Relaxed point defects in ZnPSe3 (C2/m)

Each is one defect in a periodic cell, named by the atoms that it adds and removes. Nearby atoms may have rearranged, and its site needn't be the most stable one. Unless it was free, the lattice is the bulk crystal's, which may come from another functional.

P in place of one Se atom (P11Se29Zn10, charge -3), loosely relaxed in r2SCAN+rVV10:
50
Lattice="-8.3346 0 6.7259 0 10.8682 0 -7.3493 5.4341 -6.7526" pbc="T T T"
Zn -7.187 14.587 -6.554
P -7.327 10.861 -5.504
P -6.322 5.437 -5.098
Se -6.232 12.682 -4.959
Se -6.256 9.029 -4.943
Se -9.398 10.869 -4.912
Se -10.439 5.44 -1.773
Se -7.477 3.416 -1.674
P -6.238 5.456 -1.709
Se -4.222 9.032 -1.738
Se -4.194 12.682 -1.734
Se -3.762 5.375 -1.614
Se -7.568 7.493 -1.64
Se -10.61 9.106 -1.631
Se -13.533 10.857 -1.572
Se -7.365 10.89 -1.613
Se -10.553 12.679 -1.638
P -12.525 5.426 -1.179
P -3.149 10.851 -1.169
P -9.467 10.876 -1.041
Zn -9.388 3.656 -0.052
Zn -3.164 7.234 -0.097
Zn -3.133 3.607 -0.028
Zn -9.427 7.213 -0.04
Zn -6.365 8.977 -0.042
Zn -12.562 12.718 0.041
Zn -6.319 12.782 -0.036
Zn -15.5 7.13 0.124
Zn -12.569 9.055 0.112
P -6.263 5.442 0.609
P -12.657 5.427 1.047
P -3.18 10.859 1.047
P -9.434 10.877 1.182
Se -5.245 3.669 1.506
Se -8.3 5.427 1.502
Se -5.244 7.219 1.478
Se -2.129 1.828 1.634
Se -11.479 3.635 1.607
Se -11.467 7.228 1.602
Se -2.155 9.014 1.636
Se -5.29 10.871 1.609
Se -8.391 12.705 1.74
Se -8.408 9.053 1.761
Se -11.536 10.892 1.756
Se -6.238 1.821 5.009
Se -6.26 9.036 5.012
Se -9.377 10.843 5.035
Se -9.211 3.529 5.172
Se -9.223 7.314 5.178
P -8.289 5.422 5.756

P in place of one Se atom (P11Se29Zn10, charge -2, atomic moments summing to 0.6 μB), relaxed in r2SCAN+rVV10:
50
Lattice="-8.3346 0 6.7259 0 10.8682 0 -7.3493 5.4341 -6.7526" pbc="T T T"
Zn -7.18 7.126 -6.589
Zn -7.199 14.614 -6.53
P -7.34 10.866 -5.549
P -6.32 5.451 -5.063
Se -6.273 9.041 -4.97
Se -9.431 10.875 -4.983
Se -6.246 12.682 -4.989
Se -7.416 3.476 -1.689
Se -10.454 5.431 -1.746
Se -3.937 5.409 -1.678
Se -7.458 7.413 -1.676
Se -4.225 9.041 -1.723
Se -10.561 9.075 -1.662
Se -7.35 10.871 -1.664
Se -10.519 12.683 -1.676
Se -4.194 12.69 -1.717
Se -13.547 10.855 -1.611
P -6.253 5.44 -1.477
P -12.552 5.427 -1.152
P -3.138 10.859 -1.157
P -9.451 10.868 -1.08
Zn -9.41 3.634 -0.053
Zn -9.423 7.222 -0.06
Zn -3.14 7.257 -0.108
Zn -3.125 3.617 -0.038
Zn -6.326 9.005 -0.026
Zn -12.555 12.718 0.022
Zn -6.302 12.727 -0.04
Zn -12.566 9.049 0.094
P -6.266 5.436 0.795
P -12.659 5.435 1.072
P -9.423 10.871 1.139
P -3.167 10.865 1.06
Se -5.225 3.64 1.543
Se -8.333 5.427 1.55
Se -5.212 7.229 1.53
Se -2.121 1.832 1.641
Se -11.479 3.631 1.609
Se -11.455 7.237 1.598
Se -2.148 9.017 1.645
Se -5.279 10.869 1.623
Se -8.379 9.046 1.711
Se -11.52 10.886 1.728
Se -8.369 12.7 1.695
Se -6.246 1.829 5.023
Se -6.279 9.031 5.037
Se -9.373 10.847 5.033
Se -9.288 3.55 5.15
Se -9.272 7.299 5.138
P -8.307 5.424 5.713

Se in place of one Zn atom (P10Se31Zn9, charge +2), relaxed in r2SCAN+rVV10:
50
Lattice="-8.3346 0 6.7259 0 10.8682 0 -7.3493 5.4341 -6.7526" pbc="T T T"
Zn -7.345 14.387 -6.706
P -7.394 10.867 -5.636
Se -6.272 9.031 -5.066
Se -6.323 5.365 -5.033
Se -6.27 12.645 -5.04
Se -7.37 3.63 -1.726
Se -10.474 5.438 -1.739
Se -4.188 5.474 -1.706
Se -7.342 7.286 -1.714
Se -10.464 9.033 -1.686
Se -4.194 9.061 -1.727
Se -13.57 10.84 -1.715
Se -7.291 10.867 -1.694
Se -10.459 12.711 -1.712
Se -4.193 12.733 -1.701
P -12.561 5.395 -1.137
P -6.303 5.449 -1.133
P -9.404 10.88 -1.128
P -3.178 10.892 -1.123
Zn -12.509 12.692 -0.061
Zn -6.328 12.71 -0.061
Se -0.012 1.782 -0.006
Zn -9.391 3.605 -0.01
Zn -3.282 3.7 0.006
Zn -9.381 7.259 -0.027
Zn -3.191 7.26 -0.007
Zn -6.326 9.034 -0.005
Zn -12.447 9.099 0.008
P -12.522 5.441 1.073
P -6.306 5.454 1.083
P -3.154 10.83 1.086
P -9.405 10.883 1.09
Se -2.105 1.837 1.676
Se -11.516 3.599 1.662
Se -5.268 3.604 1.658
Se -2.136 5.418 1.704
Se -8.415 5.45 1.658
Se -11.483 7.269 1.657
Se -5.232 7.283 1.655
Se -2.082 9.009 1.662
Se -8.366 9.053 1.688
Se -11.52 10.914 1.662
Se -5.239 10.897 1.685
Se -8.343 12.715 1.659
Se -6.233 1.846 5.029
Se -9.415 7.227 5.043
Se -9.37 10.802 5.02
Se -9.459 3.609 5.064
Se -6.311 9.017 5.06
P -8.309 5.434 5.631

Se in place of one Zn atom (P10Se31Zn9, charge -2), loosely relaxed in r2SCAN+rVV10:
50
Lattice="-8.3346 0 6.7259 0 10.8682 0 -7.3493 5.4341 -6.7526" pbc="T T T"
Zn -7.322 14.718 -6.597
P -7.31 10.902 -5.705
Se -6.254 12.805 -5.243
Se -9.382 11.111 -5.067
Se -6.308 5.567 -5.021
Se -6.099 9.303 -4.871
Se -9.508 7.026 -4.489
Se -4.367 12.468 -1.83
Se -7.307 3.593 -1.705
Se -4.116 5.401 -1.748
Se -7.253 7.276 -1.676
Se -10.517 9.049 -1.699
Se -7.319 10.846 -1.719
Se -13.464 10.857 -1.681
Se -10.442 12.7 -1.656
Se -10.374 5.342 -1.593
Se -4.211 8.98 -1.531
P -6.239 5.418 -1.142
P -12.524 5.457 -1.114
P -9.408 10.843 -1.124
P -3.078 10.838 -1.044
Zn -3.557 3.517 -0.26
Zn -2.853 7.264 -0.177
Zn -9.462 7.278 -0.084
Se -1.405 2.626 0.037
Zn -12.775 8.904 -0.02
Zn -6.288 12.566 -0.038
Zn -12.548 12.66 -0.05
Zn -9.433 3.575 0.086
Zn -6.179 8.969 0.103
P -12.58 5.429 1.103
P -6.237 5.406 1.076
P -9.409 10.846 1.083
P -3.121 10.825 1.236
Se -5.184 3.542 1.634
Se -8.345 5.434 1.618
Se -8.339 8.996 1.607
Se -8.287 12.654 1.65
Se -11.507 3.584 1.677
Se -5.162 7.166 1.725
Se -11.469 7.253 1.652
Se -2.129 8.934 1.717
Se -11.491 10.815 1.678
Se -5.276 10.818 1.681
Se -9.178 3.736 4.527
Se -9.221 7.343 4.943
Se -9.402 10.597 4.939
Se -6.198 1.806 4.986
Se -6.244 9.093 5.04
P -8.267 5.446 5.498

Se in place of one Zn atom (P10Se31Zn9, charge -4), loosely relaxed in r2SCAN+rVV10:
50
Lattice="-8.3346 0 6.7259 0 10.8682 0 -7.3493 5.4341 -6.7526" pbc="T T T"
P -7.375 11 -5.421
Se -6.343 5.454 -5.136
Se -6.275 12.906 -5.123
Se -9.528 14.602 -4.974
Se -9.485 11.188 -4.939
Se -6.238 9.59 -4.231
Se -10.509 9.108 -1.812
Se -4.368 12.408 -1.788
Se -4.159 5.365 -1.711
Se -7.28 3.537 -1.637
Se -7.374 7.238 -1.591
Se -4.118 8.835 -1.574
Se -7.371 11.015 -1.568
Se -10.542 12.699 -1.563
Se -10.227 5.312 -1.526
Se -13.53 10.63 -1.448
P -12.431 5.392 -1.317
P -6.273 5.383 -1.07
P -9.456 10.865 -1.062
P -3.145 10.754 -0.973
Zn -3.026 3.285 -0.663
Zn -9.628 7.42 -0.157
Zn -2.74 7.294 -0.089
Zn -12.686 12.661 -0.071
Zn -6.103 8.748 0
Zn -9.364 3.545 0.117
Zn -0.162 9.151 0.09
Zn -6.349 12.555 0.24
Zn -13.173 8.962 0.528
Se -1.493 2.284 0.938
P -12.639 5.422 0.935
P -6.242 5.292 1.13
P -9.512 10.796 1.145
P -3.259 11.055 1.261
Se -5.452 10.552 1.525
Se -5.085 3.472 1.566
Se -11.547 3.637 1.611
Se -11.601 7.28 1.556
Se -8.495 8.915 1.639
Se -8.312 5.313 1.748
Se -5.217 7.074 1.792
Se -11.584 10.859 1.77
Se -8.451 12.617 1.8
Se -9.88 4.263 4.319
Se -5.647 1.7 4.379
Se -6.237 9.032 4.966
Se -9.461 10.683 4.99
Se -9.067 7.27 5.17
P -8.367 5.062 5.788
Se -7.95 2.638 6.251

Se in place of one Zn atom (P10Se31Zn9, charge +1, atomic moments summing to 0.7 μB), relaxed in r2SCAN+rVV10:
50
Lattice="-8.3346 0 6.7259 0 10.8682 0 -7.3493 5.4341 -6.7526" pbc="T T T"
Zn -7.286 14.418 -6.643
P -7.401 10.821 -5.691
Se -6.282 8.981 -5.113
Se -9.433 14.478 -5.061
Se -6.282 12.578 -5.03
Se -6.21 5.113 -4.834
Se -7.384 3.629 -1.693
Se -10.492 5.48 -1.7
Se -4.208 5.482 -1.712
Se -13.614 7.282 -1.67
Se -7.381 7.291 -1.704
Se -10.487 9.039 -1.694
Se -4.223 9.078 -1.71
Se -7.307 10.864 -1.711
Se -10.469 12.699 -1.728
Se -4.19 12.741 -1.71
P -12.578 5.406 -1.076
P -6.317 5.471 -1.13
P -9.417 10.88 -1.137
P -3.169 10.899 -1.123
Zn -12.54 12.66 -0.065
Zn -6.29 12.698 -0.067
Se -0.041 1.779 0.003
Zn -9.374 3.614 -0.018
Zn -3.207 3.704 -0.048
Zn -9.431 7.262 0.003
Zn -3.161 7.269 -0.026
Zn -6.325 9.047 -0.003
Zn -12.483 9.077 -0.01
P -12.516 5.363 1.146
P -6.284 5.468 1.083
P -9.405 10.867 1.08
P -3.148 10.852 1.089
Se -11.397 3.528 1.587
Se -5.245 3.616 1.635
Se -5.196 7.295 1.642
Se -2.105 1.861 1.655
Se -2.137 5.394 1.681
Se -8.383 5.468 1.669
Se -11.508 7.23 1.701
Se -8.364 9.037 1.674
Se -11.516 10.863 1.665
Se -5.241 10.908 1.678
Se -8.313 12.677 1.655
Se -9.597 3.84 4.824
Se -6.255 5.428 5.013
Se -9.369 10.823 5.04
Se -9.376 7.378 5.117
Se -6.299 9.035 5.069
P -8.37 5.475 5.565

Se in place of one Zn atom (P10Se31Zn9, charge -1, atomic moments summing to 0.7 μB), relaxed in r2SCAN+rVV10:
50
Lattice="-8.3346 0 6.7259 0 10.8682 0 -7.3493 5.4341 -6.7526" pbc="T T T"
Zn -7.287 14.699 -6.609
P -7.239 10.92 -5.69
Se -9.345 10.906 -5.116
Se -6.243 12.806 -5.148
Se -6.284 5.537 -5
Se -6.102 9.249 -4.93
Se -9.478 6.952 -4.544
Se -4.115 5.376 -1.773
Se -4.423 12.437 -1.832
Se -7.335 3.597 -1.732
Se -13.555 7.281 -1.721
Se -7.258 7.271 -1.692
Se -10.53 9.033 -1.688
Se -7.329 10.8 -1.719
Se -13.436 10.942 -1.693
Se -10.41 12.695 -1.679
Se -13.615 14.557 -1.693
Se -10.391 5.352 -1.623
Se -4.172 8.957 -1.588
P -6.245 5.408 -1.17
P -12.527 5.487 -1.102
P -9.419 10.828 -1.118
P -3.149 10.816 -1.029
Zn -3.626 3.437 -0.357
Zn -2.951 7.181 -0.086
Zn -9.46 7.252 -0.087
Zn -6.371 12.559 -0.054
Zn -12.543 12.741 -0.054
Se -1.392 2.662 0.024
Zn -12.664 8.943 0.016
Zn -9.41 3.582 0.057
Zn -6.227 8.959 0.072
P -6.22 5.384 1.046
P -12.556 5.423 1.114
P -9.407 10.833 1.092
P -3.18 10.755 1.233
Se -5.172 3.51 1.592
Se -8.315 5.432 1.616
Se -8.359 8.978 1.628
Se -11.47 3.571 1.658
Se -11.427 7.223 1.683
Se -5.122 7.155 1.662
Se -2.106 8.909 1.696
Se -11.484 10.826 1.687
Se -5.312 10.771 1.699
Se -8.294 12.651 1.657
Se -9.217 3.903 4.536
Se -9.263 7.423 5.038
Se -9.4 10.92 5.106
P -8.213 5.56 5.525

Se in place of one Zn atom (P10Se31Zn9, charge -3, atomic moments summing to 0.7 μB), loosely relaxed in r2SCAN+rVV10:
50
Lattice="-8.3346 0 6.7259 0 10.8682 0 -7.3493 5.4341 -6.7526" pbc="T T T"
P -7.345 11.032 -5.408
Se -6.335 5.492 -5.15
Se -6.265 12.935 -5.102
Se -9.534 14.584 -4.968
Se -9.463 11.118 -4.945
Se -6.179 9.522 -4.373
Se -10.537 9.115 -1.827
Se -4.333 12.435 -1.789
Se -7.286 3.539 -1.67
Se -4.169 5.379 -1.706
Se -7.365 10.968 -1.658
Se -10.255 5.344 -1.573
Se -7.33 7.238 -1.619
Se -4.123 8.855 -1.578
Se -10.542 12.701 -1.606
Se -13.56 10.659 -1.46
P -12.462 5.401 -1.318
P -6.27 5.374 -1.089
P -9.446 10.87 -1.116
P -3.138 10.762 -0.975
Zn -3.215 3.346 -0.41
Zn -9.63 7.43 -0.208
Zn -2.8 7.29 -0.051
Zn -12.653 12.715 -0.062
Zn -6.084 8.723 0.033
Zn -9.38 3.57 0.061
Zn -0.193 9.154 0.107
Zn -6.334 12.522 0.14
Zn -12.893 9.119 0.421
P -12.63 5.432 0.925
Se -1.643 2.139 1.074
P -6.243 5.292 1.119
P -9.466 10.802 1.094
P -3.276 11.026 1.267
Se -5.082 3.457 1.54
Se -11.566 7.279 1.535
Se -5.476 10.569 1.528
Se -11.526 3.658 1.607
Se -8.49 8.905 1.608
Se -8.419 12.63 1.731
Se -8.304 5.288 1.751
Se -5.192 7.062 1.791
Se -11.536 10.913 1.757
Se -5.768 1.728 4.476
Se -9.762 3.999 4.496
Se -6.231 9.022 4.952
Se -9.44 10.688 5.008
Se -9.138 7.223 5.156
P -8.376 5.118 5.848
Se -8.079 2.695 6.445

Se in place of one P atom (P9Se31Zn10, charge +1), relaxed in r2SCAN+rVV10:
50
Lattice="-8.3346 0 6.7259 0 10.8682 0 -7.3493 5.4341 -6.7526" pbc="T T T"
P -7.364 10.849 -5.647
Se -6.293 5.401 -5.053
Se -6.301 9.004 -5.091
Se -6.383 12.703 -4.997
Se -10.088 12.709 -1.929
Se -10.677 9.131 -1.78
Se -7.303 10.478 -1.791
Se -10.393 5.486 -1.706
Se -4.017 5.468 -1.697
Se -13.603 7.29 -1.685
Se -4.149 9.073 -1.707
Se -4.232 12.727 -1.7
Se -13.526 14.485 -1.725
Se -7.202 7.818 -1.57
Se -13.533 10.932 -1.643
Se -7.975 13.975 -1.606
Se -6.31 5.403 -1.293
P -9.383 10.767 -1.176
P -12.499 5.48 -1.141
P -3.127 10.896 -1.148
Zn -9.457 7.412 -0.229
Zn -3.131 3.596 -0.051
Zn -6.34 12.548 -0.117
Zn -0.037 1.86 -0.018
Zn -3.095 7.259 -0.044
Zn -12.591 9.047 0.072
Zn -12.763 12.788 0.095
Zn -9.317 3.752 0.413
Zn -6.132 8.881 0.416
P -6.249 5.391 1.058
P -12.527 5.453 1.075
P -9.447 10.863 1.053
P -3.125 10.874 1.067
Se -5.29 3.512 1.557
Se -11.498 3.573 1.638
Se -2.054 9.05 1.622
Se -11.557 10.94 1.599
Se -2.088 1.838 1.665
Se -2.108 5.374 1.658
Se -8.316 5.61 1.694
Se -11.423 7.247 1.656
Se -8.515 9 1.693
Se -5.249 10.87 1.667
Se -8.29 12.593 1.717
Se -5.062 7.1 1.769
Se -9.339 3.66 4.982
Se -9.34 10.961 5.032
Se -9.357 7.323 5.051
P -8.31 5.484 5.619
Zn -8.304 9.12 6.665

Se in place of one P atom (P9Se31Zn10, charge +3), relaxed in r2SCAN+rVV10:
50
Lattice="-8.3346 0 6.7259 0 10.8682 0 -7.3493 5.4341 -6.7526" pbc="T T T"
Zn -7.316 7.259 -6.694
P -7.332 10.801 -5.717
Se -6.395 5.301 -5.127
Se -6.218 9.009 -5.135
Se -6.378 12.678 -5.099
Se -4.092 9.002 -2.016
Se -10.069 12.674 -1.973
Se -10.198 8.875 -1.851
Se -7.136 11.06 -1.876
Se -4.257 12.755 -1.786
Se -4.048 5.413 -1.698
Se -10.411 5.512 -1.66
Se -7.894 14.12 -1.692
Se -6.453 8.74 -1.542
Se -6.359 5.534 -1.356
P -12.545 5.425 -1.156
P -9.281 10.76 -1.245
P -3.234 10.938 -1.201
Zn -12.634 9.022 -0.212
Zn -3.117 3.582 -0.068
Zn -3.029 7.043 0.019
Zn -12.756 12.733 0.034
Zn -6.377 12.774 0.037
Zn -9.755 7.291 0.154
Zn -9.411 3.769 0.253
Zn -6.298 8.989 0.93
P -6.287 5.433 0.956
P -3.166 10.819 1.012
P -9.417 10.875 0.983
P -12.611 5.356 1.06
Se -11.559 10.819 1.383
Se -2.093 1.781 1.569
Se -11.509 3.525 1.614
Se -5.272 3.594 1.559
Se -8.356 5.568 1.65
Se -2.139 8.979 1.557
Se -2.064 5.297 1.661
Se -5.055 7.085 1.744
Se -11.655 7.206 1.723
Se -5.243 11.014 1.733
Se -8.383 12.629 1.728
Se -8.583 8.976 1.755
Se -9.526 10.729 4.867
Se -6.345 1.775 5.029
Se -9.352 3.536 4.97
Se -6.184 5.443 4.964
Se -9.362 7.221 4.995
Se -6.183 9.002 4.972
P -8.304 5.369 5.549
Zn -8.344 9 6.619

Se in place of one P atom (P9Se31Zn10, charge -1), relaxed in r2SCAN+rVV10:
50
Lattice="-8.3346 0 6.7259 0 10.8682 0 -7.3493 5.4341 -6.7526" pbc="T T T"
Zn -7.349 14.474 -6.734
P -7.348 10.867 -5.63
Se -6.285 5.441 -5.095
Se -6.295 9.023 -5.06
Se -6.267 12.701 -5.075
Se -9.424 10.879 -5.029
Se -10.426 5.428 -1.77
Se -6.274 5.443 -1.659
Se -3.806 5.4 -1.699
Se -13.577 7.265 -1.703
Se -7.466 7.69 -1.669
Se -10.635 9.09 -1.651
Se -4.205 9.051 -1.738
Se -13.555 10.854 -1.682
Se -7.407 10.874 -1.702
Se -10.601 12.663 -1.662
Se -4.185 12.677 -1.732
Se -7.442 14.058 -1.667
Se -13.614 14.476 -1.694
P -12.517 5.43 -1.16
P -3.125 10.86 -1.175
P -9.485 10.87 -1.077
Zn -9.368 3.57 -0.111
Zn -3.13 3.62 -0.052
Zn -3.133 7.248 -0.132
Zn -9.393 7.292 -0.143
Zn -6.315 9.044 0.034
Zn -12.557 12.657 0.023
Zn -6.287 12.687 0.021
Zn -12.564 9.081 0.09
P -6.272 5.441 0.789
P -3.145 10.864 1.04
P -12.498 5.431 1.059
P -9.436 10.873 1.146
Se -5.221 3.659 1.523
Se -8.342 5.442 1.464
Se -5.202 7.219 1.501
Se -2.087 1.83 1.628
Se -11.445 3.607 1.631
Se -11.424 7.251 1.629
Se -2.113 9.026 1.64
Se -5.261 10.872 1.629
Se -8.41 9.05 1.737
Se -11.54 10.878 1.739
Se -8.39 12.691 1.73
Se -9.317 3.585 5.029
Se -9.291 7.285 5.024
Se -9.328 10.857 5.043
P -8.303 5.43 5.631
Zn -8.32 1.826 6.69

Se in place of one P atom (P9Se31Zn10, charge -3), loosely relaxed in r2SCAN+rVV10:
50
Lattice="-8.3346 0 6.7259 0 10.8682 0 -7.3493 5.4341 -6.7526" pbc="T T T"
P -7.359 10.942 -5.661
Se -6.362 5.745 -5.298
Se -6.251 12.804 -5.218
Se -6.319 9.137 -5.045
Se -9.425 10.93 -5.017
Se -9.296 14.566 -4.998
Se -5.5 4.1 -2.65
Se -4.22 12.611 -1.858
Se -10.425 5.417 -1.814
Se -10.551 9.293 -1.742
Se -13.533 10.806 -1.713
Se -7.527 3.727 -1.569
Se -4.065 8.823 -1.542
Se -7.269 10.991 -1.508
Se -10.328 12.925 -1.458
Se -4.077 5.507 -1.437
Se -7.354 7.357 -1.435
P -12.513 5.488 -1.301
P -3.133 10.769 -1.143
P -9.387 10.953 -0.997
Zn -12.554 12.726 -0.205
Zn -3.388 3.478 -0.037
Zn -9.269 7.024 -0.047
Zn -6.478 12.875 0.027
Zn -6.306 8.876 0.123
Zn -12.53 9.197 0.056
P -6.33 5.465 0.331
Zn -9.443 3.575 0.504
Zn -3.335 7.438 0.553
P -12.588 5.589 0.91
P -3.124 10.882 1.064
P -9.459 10.861 1.223
Se -11.388 7.354 1.449
Se -5.296 3.539 1.519
Se -2.052 1.856 1.56
Se -8.303 5.395 1.641
Se -5.21 10.766 1.642
Se -11.684 3.734 1.662
Se -11.594 10.985 1.696
Se -5.393 7.097 1.761
Se -8.462 9.064 1.844
Se -8.381 12.635 1.913
Se -6.161 1.895 4.845
Se -9.398 7.189 4.95
Se -9.367 3.605 5.037
Se -6.286 9.079 4.979
Se -9.337 10.775 5.029
P -8.316 5.443 5.593
Zn -8.241 1.841 6.4
Zn -8.449 8.961 6.581

Se in place of one P atom (P9Se31Zn10, charge -5), relaxed in r2SCAN+rVV10:
50
Lattice="-8.3346 0 6.7259 0 10.8682 0 -7.3493 5.4341 -6.7526" pbc="T T T"
P -7.377 10.863 -5.659
Se -6.611 5.409 -5.441
Se -6.28 9.035 -5.112
Se -6.277 12.692 -5.098
Se -9.406 10.885 -4.988
Se -5.129 5.276 -3.03
Se -4.29 9.059 -1.797
Se -4.281 12.662 -1.815
Se -10.46 5.485 -1.745
Se -13.557 7.222 -1.703
Se -10.484 12.626 -1.712
Se -13.489 14.507 -1.732
Se -10.461 9.033 -1.636
Se -13.458 10.897 -1.645
Se -7.306 10.865 -1.492
Se -7.423 3.62 -1.436
Se -7.272 7.284 -1.392
P -3.188 10.858 -1.254
Se -3.597 5.366 -1.235
P -9.413 10.868 -1.031
P -12.49 5.445 -0.933
Zn -9.307 7.17 -0.058
Zn -12.531 9.004 -0.064
Zn -9.325 3.906 -0.005
Zn -12.477 12.716 -0.045
Zn -3.625 7.484 0.122
Zn -3.72 3.336 0.18
Zn -6.522 12.918 0.15
Zn -6.485 8.878 0.257
P -6.385 5.483 0.391
P -3.209 10.854 0.968
P -9.477 10.872 1.194
P -12.601 5.415 1.448
Se -2.131 1.851 1.493
Se -11.328 3.541 1.525
Se -2.137 9.026 1.533
Se -8.318 5.526 1.637
Se -11.429 7.306 1.603
Se -5.275 10.883 1.609
Se -11.608 10.856 1.666
Se -5.42 3.601 1.82
Se -5.339 7.227 1.783
Se -8.504 9.057 1.874
Se -8.439 12.641 1.872
Se -9.137 3.595 4.858
Se -9.193 7.286 4.931
Se -9.417 10.875 4.921
P -8.241 5.434 5.579
Zn -8.327 1.904 6.544
Zn -8.212 8.92 6.542

Se in place of one P atom (P9Se31Zn10, charge -7), loosely relaxed in r2SCAN+rVV10:
50
Lattice="-8.3346 0 6.7259 0 10.8682 0 -7.3493 5.4341 -6.7526" pbc="T T T"
P -7.307 10.83 -5.535
Se -7.158 5.362 -5.059
Se -6.237 8.967 -5.025
Se -9.318 10.863 -4.864
Se -6.169 12.638 -4.944
Se -5.243 5.405 -3.229
Se -10.294 5.425 -2.157
Se -4.31 9.113 -1.927
Se -4.318 12.699 -1.862
Se -10.505 9.073 -1.666
Se -10.462 12.629 -1.696
Se -13.559 7.157 -1.639
Se -13.495 14.542 -1.645
Se -7.276 7.294 -1.452
Se -7.317 10.832 -1.526
Se -13.422 10.879 -1.524
Se -7.271 3.488 -1.396
Se -3.537 5.452 -1.318
P -3.21 10.901 -1.309
P -12.247 5.435 -1.006
P -9.394 10.849 -1.02
Zn -9.336 3.915 -0.269
Zn -9.365 6.985 -0.309
Zn -3.797 3.451 0.041
Zn -15.615 7.165 -0.009
Zn -3.821 7.498 -0.04
Zn -12.529 8.905 0.006
Zn -12.433 12.778 0.012
Zn -15.38 14.388 0.085
Zn -6.608 8.886 0.215
Zn -6.508 2.089 0.382
P -6.372 5.478 0.406
P -3.288 10.88 0.909
P -9.444 10.865 1.215
P -12.582 5.427 1.301
Se -2.327 1.942 1.432
Se -2.394 8.942 1.443
Se -11.212 3.616 1.463
Se -8.352 5.463 1.524
Se -11.233 7.254 1.46
Se -5.374 10.913 1.535
Se -11.568 10.869 1.683
Se -5.418 7.252 1.76
Se -5.361 3.735 1.869
Se -8.463 9.077 1.913
Se -8.474 12.659 1.927
Se -9.433 10.89 4.939
Se -9.061 3.569 5.015
Se -9.069 7.36 5.123
P -8.2 5.44 5.705

Se in place of one P atom (P9Se31Zn10, charge +2, atomic moments summing to 0.7 μB), loosely relaxed in r2SCAN+rVV10:
50
Lattice="-8.3346 0 6.7259 0 10.8682 0 -7.3493 5.4341 -6.7526" pbc="T T T"
P -7.329 10.805 -5.713
Se -6.285 12.66 -5.161
Se -6.375 5.34 -5.143
Se -6.27 8.984 -5.145
Se -9.412 10.801 -5.071
Se -4.038 8.941 -1.944
Se -7.375 11.377 -1.869
Se -10.125 8.852 -1.782
Se -10.636 12.572 -1.751
Se -4.231 12.701 -1.783
Se -7.416 3.314 -1.698
Se -4.075 5.436 -1.719
Se -10.413 5.461 -1.722
Se -6.37 8.78 -1.598
Se -6.374 5.613 -1.392
P -12.544 5.401 -1.187
P -9.419 10.84 -1.178
P -3.189 10.918 -1.182
Zn -9.455 3.552 -0.169
Zn -12.608 8.987 -0.155
Zn -3.132 3.608 -0.038
Zn -3.05 7.107 0.025
Zn -12.579 12.633 -0.009
Zn -6.335 12.806 0.147
Zn -9.677 7.266 0.177
Zn -6.32 9.025 0.801
P -12.59 5.341 1.03
P -6.309 5.465 0.961
P -3.154 10.837 1.036
P -9.432 10.858 1.053
Se -8.407 5.44 1.527
Se -11.561 10.751 1.529
Se -2.079 1.791 1.597
Se -11.454 3.557 1.592
Se -5.218 3.674 1.599
Se -2.148 8.988 1.624
Se -5.101 7.134 1.727
Se -11.635 7.207 1.677
Se -5.25 11.01 1.724
Se -8.443 12.678 1.709
Se -8.527 8.986 1.802
Se -6.275 1.798 5
Se -9.44 3.53 4.997
Se -6.233 5.369 4.953
Se -9.362 7.202 4.992
Se -6.237 9.013 4.962
Se -9.442 10.733 4.957
P -8.333 5.341 5.554
Zn -8.326 1.776 6.678
Zn -8.331 8.964 6.681

Se in place of one P atom (P9Se31Zn10, charge -2, atomic moments summing to 0.6 μB), loosely relaxed in r2SCAN+rVV10:
50
Lattice="-8.3346 0 6.7259 0 10.8682 0 -7.3493 5.4341 -6.7526" pbc="T T T"
P -7.358 10.927 -5.658
Se -6.411 5.67 -5.344
Se -6.264 12.796 -5.202
Se -6.296 9.141 -5.034
Se -9.439 10.94 -5.026
Se -9.368 14.592 -4.983
Se -5.525 4.218 -2.609
Se -4.229 12.657 -1.841
Se -7.573 3.505 -1.676
Se -10.371 5.376 -1.705
Se -10.508 9.084 -1.658
Se -13.534 10.843 -1.718
Se -7.281 10.76 -1.587
Se -10.369 12.751 -1.626
Se -3.958 5.503 -1.458
Se -4.15 8.867 -1.519
P -12.5 5.455 -1.264
Se -7.234 7.181 -1.28
P -3.169 10.796 -1.127
P -9.385 10.858 -1.051
Zn -6.366 12.801 -0.15
Zn -12.533 12.699 -0.14
Zn -3.312 3.569 -0.031
Zn -9.346 7.193 -0.013
Zn -12.549 9.154 -0.024
Zn -6.332 8.963 0.197
Zn -9.434 3.726 0.265
Zn -3.322 7.454 0.481
P -6.382 5.583 0.625
P -12.597 5.547 0.945
P -3.151 10.923 1.077
P -9.45 10.908 1.168
Se -5.359 3.625 1.469
Se -2.075 1.889 1.57
Se -11.626 3.703 1.643
Se -11.503 7.341 1.555
Se -8.36 5.463 1.721
Se -5.252 10.891 1.653
Se -11.573 10.953 1.668
Se -8.382 12.726 1.734
Se -8.45 9.101 1.828
Se -5.342 7.16 1.881
Se -6.125 1.868 4.84
Se -9.322 3.577 5.016
Se -9.398 7.202 4.993
Se -6.251 9.063 4.968
Se -9.385 10.787 5.012
P -8.314 5.431 5.598
Zn -8.2 1.846 6.402
Zn -8.402 9.025 6.616
